Relaxed crystal structures

Hf2AlN (P63/mmc), no spin, relaxed in r2SCAN:
{"group": "P6_3/mmc", "cell": {"a": 3.184, "c": 14.238}, "sites": [["Hf", "4f", "1/3", "2/3", 0.5897], ["Al", "2c", "1/3", "2/3", 0.25], ["N", "2a", 0, 0, 0]]}

Sc2AlHf2N3 (P63/mmc), relaxed in r2SCAN:
{"group": "P6_3/mmc", "cell": {"a": 3.186, "c": 24.581}, "sites": [["Al", "2c", "1/3", "2/3", 0.25], ["Hf", "4e", 0, 0, 0.1571], ["Sc", "4f", "1/3", "2/3", 0.0517], ["N", "2a", 0, 0, 0], ["N", "4f", "1/3", "2/3", 0.607]]}
